Relaxed crystal structures

Na6ZnSe4 (P63mc), relaxed in r2SCAN+rVV10:
{"group": "P6_3mc", "cell": {"a": 9.248, "c": 7.083}, "sites": [["Na", "6c", 0.1484, 0.8516, 0], ["Na", "6c", 0.4722, 0.5278, 0.3244], ["Zn", "2b", "1/3", "2/3", 0.7061], ["Se", "2b", "1/3", "2/3", 0.0561], ["Se", "6c", 0.1869, 0.8131, 0.5985]]}

Na6MgSe4 (P63mc), relaxed in r2SCAN+rVV10:
{"group": "P6_3mc", "cell": {"a": 9.355, "c": 7.165}, "sites": [["Na", "6c", 0.1472, 0.8528, 0], ["Na", "6c", 0.4689, 0.5311, 0.3295], ["Mg", "2b", "1/3", "2/3", 0.7095], ["Se", "2b", "1/3", "2/3", 0.0652], ["Se", "6c", 0.1842, 0.8158, 0.6009]]}

Na3ThCl7 (P63mc), relaxed in r2SCAN+rVV10:
{"group": "P6_3mc", "cell": {"a": 9.345, "c": 7.28}, "sites": [["Cl", "6c", 0.158, 0.842, 0], ["Cl", "6c", 0.459, 0.541, 0.3258], ["Cl", "2b", "1/3", "2/3", 0.7113], ["Th", "2b", "1/3", "2/3", 0.084], ["Na", "6c", 0.1753, 0.8247, 0.5875]]}

Na3ThCl6F (P63mc), relaxed in r2SCAN+rVV10:
{"group": "P6_3mc", "cell": {"a": 9.045, "c": 6.995}, "sites": [["Cl", "6c", 0.1532, 0.8468, 0], ["Cl", "6c", 0.4612, 0.5388, 0.332], ["F", "2b", "1/3", "2/3", 0.7437], ["Th", "2b", "1/3", "2/3", 0.0603], ["Na", "6c", 0.1876, 0.8124, 0.6034]]}

Na3UCl7 (P63mc), relaxed in r2SCAN+rVV10:
{"group": "P6_3mc", "cell": {"a": 9.313, "c": 7.23}, "sites": [["Cl", "6c", 0.1597, 0.8403, 0], ["Cl", "6c", 0.4571, 0.5429, 0.3215], ["Cl", "2b", "1/3", "2/3", 0.7166], ["U", "2b", "1/3", "2/3", 0.0884], ["Na", "6c", 0.175, 0.825, 0.5914]]}

Na3CeCl7 (P63mc), no spin, relaxed in r2SCAN+rVV10:
{"group": "P6_3mc", "cell": {"a": 9.323, "c": 7.179}, "sites": [["Cl", "6c", 0.1585, 0.8415, 0], ["Cl", "6c", 0.4572, 0.5428, 0.3244], ["Cl", "2b", "1/3", "2/3", 0.7195], ["Ce", "2b", "1/3", "2/3", 0.0899], ["Na", "6c", 0.1743, 0.8257, 0.5932]]}

Na6LiSe3Cl (P63mc), relaxed in r2SCAN+rVV10:
{"group": "P6_3mc", "cell": {"a": 9.309, "c": 6.87}, "sites": [["Na", "6c", 0.1356, 0.8644, 0], ["Na", "6c", 0.4711, 0.5289, 0.3277], ["Li", "2b", "1/3", "2/3", 0.708], ["Cl", "2b", "1/3", "2/3", 0.0746], ["Se", "6c", 0.1862, 0.8138, 0.6045]]}

Rb3Na3MgS4 (P63mc), relaxed in r2SCAN+rVV10:
{"group": "P6_3mc", "cell": {"a": 9.221, "c": 8.003}, "sites": [["Na", "6c", 0.1425, 0.8575, 0], ["Rb", "6c", 0.4659, 0.5341, 0.3389], ["Mg", "2b", "1/3", "2/3", 0.723], ["S", "2b", "1/3", "2/3", 0.0268], ["S", "6c", 0.1808, 0.8192, 0.6396]]}

Na6MgSe3S (P63mc), relaxed in r2SCAN+rVV10:
{"group": "P6_3mc", "cell": {"a": 9.305, "c": 7.054}, "sites": [["Na", "6c", 0.1498, 0.8502, 0], ["Na", "6c", 0.4649, 0.5351, 0.3177], ["Mg", "2b", "1/3", "2/3", 0.7176], ["S", "2b", "1/3", "2/3", 0.0604], ["Se", "6c", 0.1847, 0.8153, 0.5965]]}
